Relaxed crystal structures

Fe3Ga2Ge4 (Cmcm), relaxed in r2SCAN:
{"group": "Cmcm", "cell": {"a": 3.531, "b": 13.471, "c": 10.819}, "sites": [["Fe", "4c", 0, 0.135, 0.25], ["Fe", "8f", 0, 0.3513, 0.124], ["Ga", "8f", 0, 0.453, 0.6043], ["Ge", "4c", 0, 0.7599, 0.25], ["Ge", "4c", 0, 0.9507, 0.25], ["Ge", "8f", 0, 0.1807, 0.0286]]}

FeAlSi (Cmcm), no spin, relaxed in r2SCAN:
{"group": "Cmcm", "cell": {"a": 3.593, "b": 12.515, "c": 10.036}, "sites": [["Fe", "4c", 0, 0.1528, 0.25], ["Fe", "8f", 0, 0.3475, 0.1236], ["Al", "8f", 0, 0.4404, 0.6074], ["Si", "4c", 0, 0.7628, 0.25], ["Al", "4c", 0, 0.9559, 0.25], ["Si", "8f", 0, 0.1826, 0.0167]]}

Fe3Ga2AlSi3 (Cmcm), no spin, relaxed in r2SCAN:
{"group": "Cmcm", "cell": {"a": 3.564, "b": 12.53, "c": 10.124}, "sites": [["Fe", "4c", 0, 0.1545, 0.25], ["Fe", "8f", 0, 0.3469, 0.1244], ["Ga", "8f", 0, 0.4432, 0.6052], ["Si", "4c", 0, 0.7651, 0.25], ["Al", "4c", 0, 0.9583, 0.25], ["Si", "8f", 0, 0.1828, 0.0183]]}

Fe3Ga2Ge4 (Cmcm), no spin, relaxed in r2SCAN:
{"group": "Cmcm", "cell": {"a": 3.687, "b": 12.643, "c": 10.451}, "sites": [["Fe", "4c", 0, 0.1432, 0.25], ["Fe", "8f", 0, 0.3506, 0.1275], ["Ga", "8f", 0, 0.448, 0.6064], ["Ge", "4c", 0, 0.7563, 0.25], ["Ge", "4c", 0, 0.9533, 0.25], ["Ge", "8f", 0, 0.1772, 0.0184]]}

Fe3Ga2Ge4 (Cm), no spin, relaxed in r2SCAN:
{"group": "Cm", "cell": {"a": 12.698, "b": 3.69, "c": 10.414, "beta": 89.78}, "sites": [["Fe", "2a", 0.1432, 0, 0.25], ["Fe", "2a", 0.3624, 0, 0.1216], ["Fe", "2a", 0.3658, 0, 0.3694], ["Fe", "2a", 0.8665, 0, 0.7452], ["Fe", "2a", 0.6599, 0, 0.6215], ["Fe", "2a", 0.6595, 0, 0.8678], ["Ga", "2a", 0.4581, 0, 0.6038], ["Ga", "2a", 0.4576, 0, 0.8902], ["Ga", "2a", 0.5625, 0, 0.1001], ["Ga", "2a", 0.7633, 0, 0.2451], ["Ge", "2a", 0.5626, 0, 0.3866], ["Ge", "2a", 0.2529, 0, 0.7465], ["Ge", "2a", 0.9572, 0, 0.2368], ["Ge", "2a", 0.0567, 0, 0.7467], ["Ge", "2a", 0.1885, 0, 0.0188], ["Ge", "2a", 0.1908, 0, 0.4755], ["Ge", "2a", 0.8347, 0, 0.5126], ["Ge", "2a", 0.8323, 0, 0.9777]]}

Fe3Al2Si4 (Cmcm), relaxed in r2SCANh:
{"group": "Cmcm", "cell": {"a": 3.604, "b": 12.08, "c": 9.933}, "sites": [["Fe", "4c", 0, 0.1464, 0.25], ["Fe", "8f", 0, 0.3496, 0.126], ["Al", "8f", 0, 0.4429, 0.6095], ["Si", "4c", 0, 0.7578, 0.25], ["Si", "4c", 0, 0.9532, 0.25], ["Si", "8f", 0, 0.1811, 0.0135]]}
